Relaxed surfaces of In4SnS4 (Pa-3)

Miller indices refer to the conventional cell with roughly a = 12.5 Å. A slab's termination, or an adsorbate's site, needn't be the most stable one. Unless it was free, the lattice is the bulk crystal's, which may come from another functional.

A (100) slab (32 In, 32 S and 8 Sn atoms), relaxed in r2SCAN with the first 32 atoms held:
72
Lattice="12.5401 0 0 0 12.5401 0 0 0 26.164" pbc="T T F"
In 9.133 2.863 10.219
In 12.182 5.424 10.201
In 9.677 9.133 10.219
In 6.628 11.694 10.201
S 11.583 3.064 10.916
S 7.227 9.334 10.916
Sn 7.525 1.255 11.827
Sn 11.285 7.525 11.827
S 3.064 2.166 12.125
S 5.305 5.305 12.117
S 3.206 8.437 12.125
S 0.965 11.575 12.117
In 2.881 5.912 12.236
In 3.389 12.182 12.236
In 5.424 2.881 12.724
In 0.846 9.151 12.724
In 11.694 3.389 13.44
In 7.116 9.659 13.44
In 9.151 0.358 13.928
In 9.659 6.628 13.928
S 11.575 0.965 14.047
S 9.334 4.104 14.039
S 7.235 7.235 14.047
S 9.476 10.374 14.039
Sn 1.255 5.015 14.337
Sn 5.015 11.285 14.337
S 5.313 3.206 15.248
S 0.957 9.476 15.248
In 2.863 3.407 15.945
In 3.407 9.677 15.945
In 5.912 0.846 15.963
In 0.358 7.116 15.963
Sn 1.788 0.9 7.657
S 9.501 2.213 7.727
S 11.743 5.152 7.666
Sn 4.482 7.17 7.657
S 9.309 8.483 7.727
S 7.067 11.422 7.666
In 12.081 2.534 8.051
In 6.729 8.804 8.051
In 9.628 6.142 8.227
In 9.183 12.412 8.227
S 5.422 2.907 9.098
S 0.848 9.178 9.098
In 3.003 2.63 9.582
In 5.573 5.317 9.554
In 3.268 8.9 9.582
In 0.697 11.587 9.554
S 2.132 5.16 9.929
S 4.138 11.43 9.929
S 8.307 5.249 10.001
S 10.503 11.52 10.001
S 2.037 1.021 16.163
S 8.402 1.11 16.235
S 4.233 7.291 16.163
S 10.408 7.38 16.235
In 11.843 0.953 16.61
In 9.273 3.64 16.582
In 6.967 7.224 16.61
In 9.538 9.91 16.582
S 11.693 3.363 17.066
S 7.118 9.633 17.066
In 3.358 0.128 17.937
In 2.912 6.398 17.937
In 5.811 3.737 18.113
In 0.459 10.007 18.113
S 3.231 4.057 18.437
S 3.039 10.327 18.437
S 5.473 1.118 18.498
Sn 8.058 5.37 18.507
S 0.797 7.388 18.498
Sn 10.752 11.64 18.507

A (100) slab with O added as an adsorbate (32 In, 1 O, 32 S and 8 Sn atoms), relaxed in r2SCAN with the first 48 atoms held:
73
Lattice="12.5401 0 0 0 12.5401 0 0 0 26.164" pbc="T T F"
Sn 1.788 0.9 6.407
S 11.743 5.152 6.416
Sn 4.482 7.17 6.407
S 7.067 11.422 6.416
S 9.501 2.213 6.477
S 9.309 8.483 6.477
In 12.081 2.534 6.801
In 6.729 8.804 6.801
In 9.628 6.142 6.977
In 9.183 12.412 6.977
S 5.422 2.907 7.848
S 0.848 9.178 7.848
In 3.003 2.63 8.332
In 5.573 5.317 8.304
In 3.268 8.9 8.332
In 0.697 11.587 8.304
S 2.132 5.16 8.679
S 4.138 11.43 8.679
S 8.307 5.249 8.751
S 10.503 11.52 8.751
In 9.133 2.863 8.969
In 12.182 5.424 8.951
In 9.677 9.133 8.969
In 6.628 11.694 8.951
S 11.583 3.064 9.666
S 7.227 9.334 9.666
Sn 7.525 1.255 10.577
Sn 11.285 7.525 10.577
S 3.064 2.166 10.875
S 5.305 5.305 10.867
S 3.206 8.437 10.875
S 0.965 11.575 10.867
In 2.881 5.912 10.986
In 3.389 12.182 10.986
In 5.424 2.881 11.474
In 0.846 9.151 11.474
In 11.694 3.389 12.19
In 7.116 9.659 12.19
In 9.151 0.358 12.678
In 9.659 6.628 12.678
S 11.575 0.965 12.797
S 9.334 4.104 12.789
S 7.235 7.235 12.797
S 9.476 10.374 12.789
Sn 1.255 5.015 13.087
Sn 5.015 11.285 13.087
S 5.313 3.206 13.998
S 0.957 9.476 13.998
In 3.498 9.406 14.435
In 2.785 3.259 14.615
In 0.144 7.089 14.681
O 5.262 12.362 14.748
S 4.255 7.044 14.771
S 2.082 0.898 14.852
S 10.269 7.355 15.025
S 8.809 1.123 15.101
In 6.47 1.401 15.251
In 11.99 0.967 15.372
In 9.449 3.762 15.376
In 6.968 7.229 15.362
In 9.537 9.961 15.367
S 11.864 3.428 15.787
S 7.104 9.646 15.779
In 3.802 12.485 16.312
In 2.785 6.368 16.535
In 0.692 10.077 16.78
S 3.259 10.192 16.938
In 5.6 3.946 17.134
S 3.06 4.046 17.144
S 0.751 7.434 17.184
Sn 8.031 5.398 17.286
Sn 10.929 11.624 17.266
S 5.456 1.342 17.539

A (100) slab with O added as an adsorbate (32 In, 1 O, 32 S and 8 Sn atoms), relaxed in r2SCAN with the first 48 atoms held:
73
Lattice="12.5401 0 0 0 12.5401 0 0 0 26.164" pbc="T T F"
Sn 1.788 0.9 6.407
S 11.743 5.152 6.416
Sn 4.482 7.17 6.407
S 7.067 11.422 6.416
S 9.501 2.213 6.477
S 9.309 8.483 6.477
In 12.081 2.534 6.801
In 6.729 8.804 6.801
In 9.628 6.142 6.977
In 9.183 12.412 6.977
S 5.422 2.907 7.848
S 0.848 9.178 7.848
In 3.003 2.63 8.332
In 5.573 5.317 8.304
In 3.268 8.9 8.332
In 0.697 11.587 8.304
S 2.132 5.16 8.679
S 4.138 11.43 8.679
S 8.307 5.249 8.751
S 10.503 11.52 8.751
In 9.133 2.863 8.969
In 12.182 5.424 8.951
In 9.677 9.133 8.969
In 6.628 11.694 8.951
S 11.583 3.064 9.666
S 7.227 9.334 9.666
Sn 7.525 1.255 10.577
Sn 11.285 7.525 10.577
S 3.064 2.166 10.875
S 5.305 5.305 10.867
S 3.206 8.437 10.875
S 0.965 11.575 10.867
In 2.881 5.912 10.986
In 3.389 12.182 10.986
In 5.424 2.881 11.474
In 0.846 9.151 11.474
In 11.694 3.389 12.19
In 7.116 9.659 12.19
In 9.151 0.358 12.678
In 9.659 6.628 12.678
S 11.575 0.965 12.797
S 9.334 4.104 12.789
S 7.235 7.235 12.797
S 9.476 10.374 12.789
Sn 1.255 5.015 13.087
Sn 5.015 11.285 13.087
S 5.313 3.206 13.998
S 0.957 9.476 13.998
In 3.418 9.578 14.534
In 2.835 3.286 14.632
S 4.121 7.183 14.608
In 6.099 0.827 14.696
In 0.114 7.04 14.696
S 2.072 0.889 14.822
S 8.539 1.046 15.019
S 10.213 7.361 15.059
In 6.644 7.555 15.194
In 11.933 0.903 15.347
In 9.534 9.98 15.343
In 9.38 3.601 15.359
S 11.833 3.324 15.785
S 7.098 9.786 15.928
O 6.674 6.018 16.479
In 2.941 6.306 16.524
In 3.458 12.478 16.538
In 0.53 9.901 16.821
In 5.983 3.699 17.137
S 3.361 4.015 17.106
S 3.096 10.14 17.064
S 5.504 0.934 17.187
S 0.822 7.278 17.167
Sn 10.867 11.601 17.28
Sn 8.346 5.308 17.466

A (100) slab with S added as an adsorbate (32 In, 33 S and 8 Sn atoms), relaxed in r2SCAN with the first 48 atoms held:
73
Lattice="12.5401 0 0 0 12.5401 0 0 0 26.164" pbc="T T F"
Sn 1.788 0.9 6.407
S 11.743 5.152 6.416
Sn 4.482 7.17 6.407
S 7.067 11.422 6.416
S 9.501 2.213 6.477
S 9.309 8.483 6.477
In 12.081 2.534 6.801
In 6.729 8.804 6.801
In 9.628 6.142 6.977
In 9.183 12.412 6.977
S 5.422 2.907 7.848
S 0.848 9.178 7.848
In 3.003 2.63 8.332
In 5.573 5.317 8.304
In 3.268 8.9 8.332
In 0.697 11.587 8.304
S 2.132 5.16 8.679
S 4.138 11.43 8.679
S 8.307 5.249 8.751
S 10.503 11.52 8.751
In 9.133 2.863 8.969
In 12.182 5.424 8.951
In 9.677 9.133 8.969
In 6.628 11.694 8.951
S 11.583 3.064 9.666
S 7.227 9.334 9.666
Sn 7.525 1.255 10.577
Sn 11.285 7.525 10.577
S 3.064 2.166 10.875
S 5.305 5.305 10.867
S 3.206 8.437 10.875
S 0.965 11.575 10.867
In 2.881 5.912 10.986
In 3.389 12.182 10.986
In 5.424 2.881 11.474
In 0.846 9.151 11.474
In 11.694 3.389 12.19
In 7.116 9.659 12.19
In 9.151 0.358 12.678
In 9.659 6.628 12.678
S 11.575 0.965 12.797
S 9.334 4.104 12.789
S 7.235 7.235 12.797
S 9.476 10.374 12.789
Sn 1.255 5.015 13.087
Sn 5.015 11.285 13.087
S 5.313 3.206 13.998
S 0.957 9.476 13.998
S 2.181 0.881 14.38
In 2.87 3.269 14.466
In 0.128 7.058 14.637
In 3.466 9.548 14.575
In 6.008 0.732 14.776
S 4.278 7.166 14.783
S 8.484 1.062 15.042
S 10.27 7.386 15.022
In 12.309 1.461 15.142
In 9.169 3.646 15.324
In 6.991 7.203 15.377
In 9.585 10.005 15.353
S 11.647 3.677 15.771
S 7.181 9.62 15.878
In 2.875 6.174 16.429
In 2.715 0.094 16.685
In 5.625 3.484 16.894
S 3.067 3.846 17.02
S 3.073 10.193 17.036
S 5.06 0.933 17.146
In 0.622 9.559 17.053
S 0.76 7.013 17.168
Sn 7.848 5.224 17.303
S 0.246 0.421 17.36
Sn 10.934 11.082 17.766

A (100) slab with S added as an adsorbate (32 In, 33 S and 8 Sn atoms), relaxed in r2SCAN with the first 48 atoms held:
73
Lattice="12.5401 0 0 0 12.5401 0 0 0 26.164" pbc="T T F"
Sn 1.788 0.9 6.407
S 11.743 5.152 6.416
Sn 4.482 7.17 6.407
S 7.067 11.422 6.416
S 9.501 2.213 6.477
S 9.309 8.483 6.477
In 12.081 2.534 6.801
In 6.729 8.804 6.801
In 9.628 6.142 6.977
In 9.183 12.412 6.977
S 5.422 2.907 7.848
S 0.848 9.178 7.848
In 3.003 2.63 8.332
In 5.573 5.317 8.304
In 3.268 8.9 8.332
In 0.697 11.587 8.304
S 2.132 5.16 8.679
S 4.138 11.43 8.679
S 8.307 5.249 8.751
S 10.503 11.52 8.751
In 9.133 2.863 8.969
In 12.182 5.424 8.951
In 9.677 9.133 8.969
In 6.628 11.694 8.951
S 11.583 3.064 9.666
S 7.227 9.334 9.666
Sn 7.525 1.255 10.577
Sn 11.285 7.525 10.577
S 3.064 2.166 10.875
S 5.305 5.305 10.867
S 3.206 8.437 10.875
S 0.965 11.575 10.867
In 2.881 5.912 10.986
In 3.389 12.182 10.986
In 5.424 2.881 11.474
In 0.846 9.151 11.474
In 11.694 3.389 12.19
In 7.116 9.659 12.19
In 9.151 0.358 12.678
In 9.659 6.628 12.678
S 11.575 0.965 12.797
S 9.334 4.104 12.789
S 7.235 7.235 12.797
S 9.476 10.374 12.789
Sn 1.255 5.015 13.087
Sn 5.015 11.285 13.087
S 5.313 3.206 13.998
S 0.957 9.476 13.998
In 2.798 3.224 14.559
In 3.465 9.634 14.646
S 2.177 0.84 14.738
In 6.007 0.777 14.743
In 0.262 7.107 14.678
S 4.175 7.18 14.773
S 8.491 1.006 15.017
In 9.114 9.393 14.995
S 10.325 7.242 15.096
In 12.097 1.03 15.333
In 9.289 3.563 15.345
In 6.74 6.967 15.376
S 11.742 3.474 15.698
S 7.058 9.455 16.104
In 2.861 6.255 16.572
In 5.694 3.518 16.921
In 0.644 9.97 16.999
S 3.195 10.262 17.044
In 2.951 0.265 17.06
S 3.14 3.926 17.088
S 5.349 0.985 17.177
S 0.787 7.298 17.185
Sn 7.932 5.188 17.292
Sn 11.633 12.292 17.885
S 1.287 0.584 18.762

A (100) slab (32 In, 32 S and 8 Sn atoms), relaxed in r2SCAN with the first 48 atoms held:
72
Lattice="12.5401 0 0 0 12.5401 0 0 0 26.164" pbc="T T F"
Sn 1.788 0.9 6.407
S 11.743 5.152 6.416
Sn 4.482 7.17 6.407
S 7.067 11.422 6.416
S 9.501 2.213 6.477
S 9.309 8.483 6.477
In 12.081 2.534 6.801
In 6.729 8.804 6.801
In 9.628 6.142 6.977
In 9.183 12.412 6.977
S 5.422 2.907 7.848
S 0.848 9.178 7.848
In 3.003 2.63 8.332
In 5.573 5.317 8.304
In 3.268 8.9 8.332
In 0.697 11.587 8.304
S 2.132 5.16 8.679
S 4.138 11.43 8.679
S 8.307 5.249 8.751
S 10.503 11.52 8.751
In 9.133 2.863 8.969
In 12.182 5.424 8.951
In 9.677 9.133 8.969
In 6.628 11.694 8.951
S 11.583 3.064 9.666
S 7.227 9.334 9.666
Sn 7.525 1.255 10.577
Sn 11.285 7.525 10.577
S 3.064 2.166 10.875
S 5.305 5.305 10.867
S 3.206 8.437 10.875
S 0.965 11.575 10.867
In 2.881 5.912 10.986
In 3.389 12.182 10.986
In 5.424 2.881 11.474
In 0.846 9.151 11.474
In 11.694 3.389 12.19
In 7.116 9.659 12.19
In 9.151 0.358 12.678
In 9.659 6.628 12.678
S 11.575 0.965 12.797
S 9.334 4.104 12.789
S 7.235 7.235 12.797
S 9.476 10.374 12.789
Sn 1.255 5.015 13.087
Sn 5.015 11.285 13.087
S 5.313 3.206 13.998
S 0.957 9.476 13.998
In 2.793 3.259 14.572
In 3.484 9.532 14.581
In 6.126 0.8 14.679
In 0.142 7.072 14.675
S 2.031 0.888 14.821
S 4.237 7.157 14.819
S 8.536 1.113 15.021
S 10.272 7.379 15.022
In 11.844 0.941 15.361
In 9.321 3.699 15.351
In 6.959 7.21 15.359
In 9.489 9.966 15.353
S 11.742 3.37 15.803
S 7.067 9.638 15.803
In 2.816 6.291 16.541
In 3.445 0.036 16.555
In 5.74 3.702 16.787
In 0.536 9.974 16.78
S 3.163 3.961 17.077
S 3.112 10.239 17.084
S 5.513 1.076 17.187
S 0.761 7.348 17.184
Sn 7.979 5.337 17.281
Sn 10.834 11.6 17.282

A (100) slab (32 In, 32 S and 8 Sn atoms), relaxed in HSE06+D4 with the first 48 atoms held:
72
Lattice="12.5401 0 0 0 12.5401 0 0 0 26.164" pbc="T T F"
Sn 1.788 0.9 6.407
S 11.743 5.152 6.416
Sn 4.482 7.17 6.407
S 7.067 11.422 6.416
S 9.501 2.213 6.477
S 9.309 8.483 6.477
In 12.081 2.534 6.801
In 6.729 8.804 6.801
In 9.628 6.142 6.977
In 9.183 12.412 6.977
S 5.422 2.907 7.848
S 0.848 9.178 7.848
In 3.003 2.63 8.332
In 5.573 5.317 8.304
In 3.268 8.9 8.332
In 0.697 11.587 8.304
S 2.132 5.16 8.679
S 4.138 11.43 8.679
S 8.307 5.249 8.751
S 10.503 11.52 8.751
In 9.133 2.863 8.969
In 12.182 5.424 8.951
In 9.677 9.133 8.969
In 6.628 11.694 8.951
S 11.583 3.064 9.666
S 7.227 9.334 9.666
Sn 7.525 1.255 10.577
Sn 11.285 7.525 10.577
S 3.064 2.166 10.875
S 5.305 5.305 10.867
S 3.206 8.437 10.875
S 0.965 11.575 10.867
In 2.881 5.912 10.986
In 3.389 12.182 10.986
In 5.424 2.881 11.474
In 0.846 9.151 11.474
In 11.694 3.389 12.19
In 7.116 9.659 12.19
In 9.151 0.358 12.678
In 9.659 6.628 12.678
S 11.575 0.965 12.797
S 9.334 4.104 12.789
S 7.235 7.235 12.797
S 9.476 10.374 12.789
Sn 1.255 5.015 13.087
Sn 5.015 11.285 13.087
S 5.313 3.206 13.998
S 0.957 9.476 13.998
In 2.795 3.228 14.516
In 3.475 9.498 14.516
In 6.139 0.814 14.64
In 0.131 7.084 14.64
S 2.031 0.873 14.721
S 4.239 7.143 14.721
S 8.536 1.108 14.999
S 10.274 7.378 14.999
In 11.868 0.936 15.327
In 9.328 3.683 15.318
In 6.942 7.206 15.327
In 9.482 9.953 15.318
S 11.75 3.361 15.736
S 7.06 9.631 15.736
In 3.458 0 16.424
In 2.812 6.27 16.424
In 5.73 3.706 16.742
In 0.54 9.976 16.742
S 3.162 3.957 16.996
S 3.108 10.227 16.996
S 5.48 1.079 17.116
S 0.79 7.349 17.116
Sn 7.984 5.331 17.228
Sn 10.826 11.601 17.228

A (100) slab with O added as an adsorbate (32 In, 1 O, 32 S and 8 Sn atoms), relaxed in HSE06+D4 with the first 48 atoms held:
73
Lattice="12.5401 0 0 0 12.5401 0 0 0 26.164" pbc="T T F"
Sn 1.788 0.9 6.407
S 11.743 5.152 6.416
Sn 4.482 7.17 6.407
S 7.067 11.422 6.416
S 9.501 2.213 6.477
S 9.309 8.483 6.477
In 12.081 2.534 6.801
In 6.729 8.804 6.801
In 9.628 6.142 6.977
In 9.183 12.412 6.977
S 5.422 2.907 7.848
S 0.848 9.178 7.848
In 3.003 2.63 8.332
In 5.573 5.317 8.304
In 3.268 8.9 8.332
In 0.697 11.587 8.304
S 2.132 5.16 8.679
S 4.138 11.43 8.679
S 8.307 5.249 8.751
S 10.503 11.52 8.751
In 9.133 2.863 8.969
In 12.182 5.424 8.951
In 9.677 9.133 8.969
In 6.628 11.694 8.951
S 11.583 3.064 9.666
S 7.227 9.334 9.666
Sn 7.525 1.255 10.577
Sn 11.285 7.525 10.577
S 3.064 2.166 10.875
S 5.305 5.305 10.867
S 3.206 8.437 10.875
S 0.965 11.575 10.867
In 2.881 5.912 10.986
In 3.389 12.182 10.986
In 5.424 2.881 11.474
In 0.846 9.151 11.474
In 11.694 3.389 12.19
In 7.116 9.659 12.19
In 9.151 0.358 12.678
In 9.659 6.628 12.678
S 11.575 0.965 12.797
S 9.334 4.104 12.789
S 7.235 7.235 12.797
S 9.476 10.374 12.789
Sn 1.255 5.015 13.087
Sn 5.015 11.285 13.087
S 5.313 3.206 13.998
S 0.957 9.476 13.998
In 3.488 9.405 14.398
In 2.794 3.24 14.563
In 0.137 7.103 14.645
S 4.248 7.057 14.681
O 5.26 12.382 14.718
S 2.089 0.894 14.767
S 10.277 7.357 15.001
S 8.804 1.126 15.08
In 6.475 1.396 15.23
In 12.017 0.967 15.333
In 9.457 3.754 15.343
In 6.945 7.234 15.326
In 9.532 9.955 15.335
S 11.87 3.422 15.714
S 7.1 9.646 15.713
In 3.787 12.505 16.256
In 2.78 6.346 16.42
In 0.696 10.078 16.746
S 3.255 10.215 16.873
In 5.598 3.964 17.047
S 3.065 4.043 17.057
S 0.78 7.436 17.118
Sn 8.036 5.406 17.222
Sn 10.927 11.631 17.209
S 5.421 1.367 17.483

A (100) slab with S added as an adsorbate (32 In, 33 S and 8 Sn atoms), relaxed in HSE06+D4 with the first 48 atoms held:
73
Lattice="12.5401 0 0 0 12.5401 0 0 0 26.164" pbc="T T F"
Sn 1.788 0.9 6.407
S 11.743 5.152 6.416
Sn 4.482 7.17 6.407
S 7.067 11.422 6.416
S 9.501 2.213 6.477
S 9.309 8.483 6.477
In 12.081 2.534 6.801
In 6.729 8.804 6.801
In 9.628 6.142 6.977
In 9.183 12.412 6.977
S 5.422 2.907 7.848
S 0.848 9.178 7.848
In 3.003 2.63 8.332
In 5.573 5.317 8.304
In 3.268 8.9 8.332
In 0.697 11.587 8.304
S 2.132 5.16 8.679
S 4.138 11.43 8.679
S 8.307 5.249 8.751
S 10.503 11.52 8.751
In 9.133 2.863 8.969
In 12.182 5.424 8.951
In 9.677 9.133 8.969
In 6.628 11.694 8.951
S 11.583 3.064 9.666
S 7.227 9.334 9.666
Sn 7.525 1.255 10.577
Sn 11.285 7.525 10.577
S 3.064 2.166 10.875
S 5.305 5.305 10.867
S 3.206 8.437 10.875
S 0.965 11.575 10.867
In 2.881 5.912 10.986
In 3.389 12.182 10.986
In 5.424 2.881 11.474
In 0.846 9.151 11.474
In 11.694 3.389 12.19
In 7.116 9.659 12.19
In 9.151 0.358 12.678
In 9.659 6.628 12.678
S 11.575 0.965 12.797
S 9.334 4.104 12.789
S 7.235 7.235 12.797
S 9.476 10.374 12.789
Sn 1.255 5.015 13.087
Sn 5.015 11.285 13.087
S 5.313 3.206 13.998
S 0.957 9.476 13.998
S 2.177 0.877 14.295
In 2.876 3.24 14.407
In 3.466 9.521 14.515
In 0.12 7.07 14.596
In 6.007 0.739 14.745
S 4.268 7.154 14.668
S 8.469 1.067 15.014
S 10.277 7.378 14.997
In 12.329 1.474 15.104
In 9.17 3.636 15.293
In 6.962 7.195 15.341
In 9.569 9.981 15.317
S 11.65 3.685 15.696
S 7.164 9.608 15.808
In 2.866 6.149 16.294
In 2.718 0.079 16.582
In 5.607 3.487 16.85
S 3.056 3.841 16.934
In 0.641 9.555 16.981
S 3.083 10.195 16.951
S 5.031 0.941 17.081
S 0.789 7.018 17.094
S 0.28 0.419 17.282
Sn 7.84 5.224 17.251
Sn 10.948 11.078 17.691
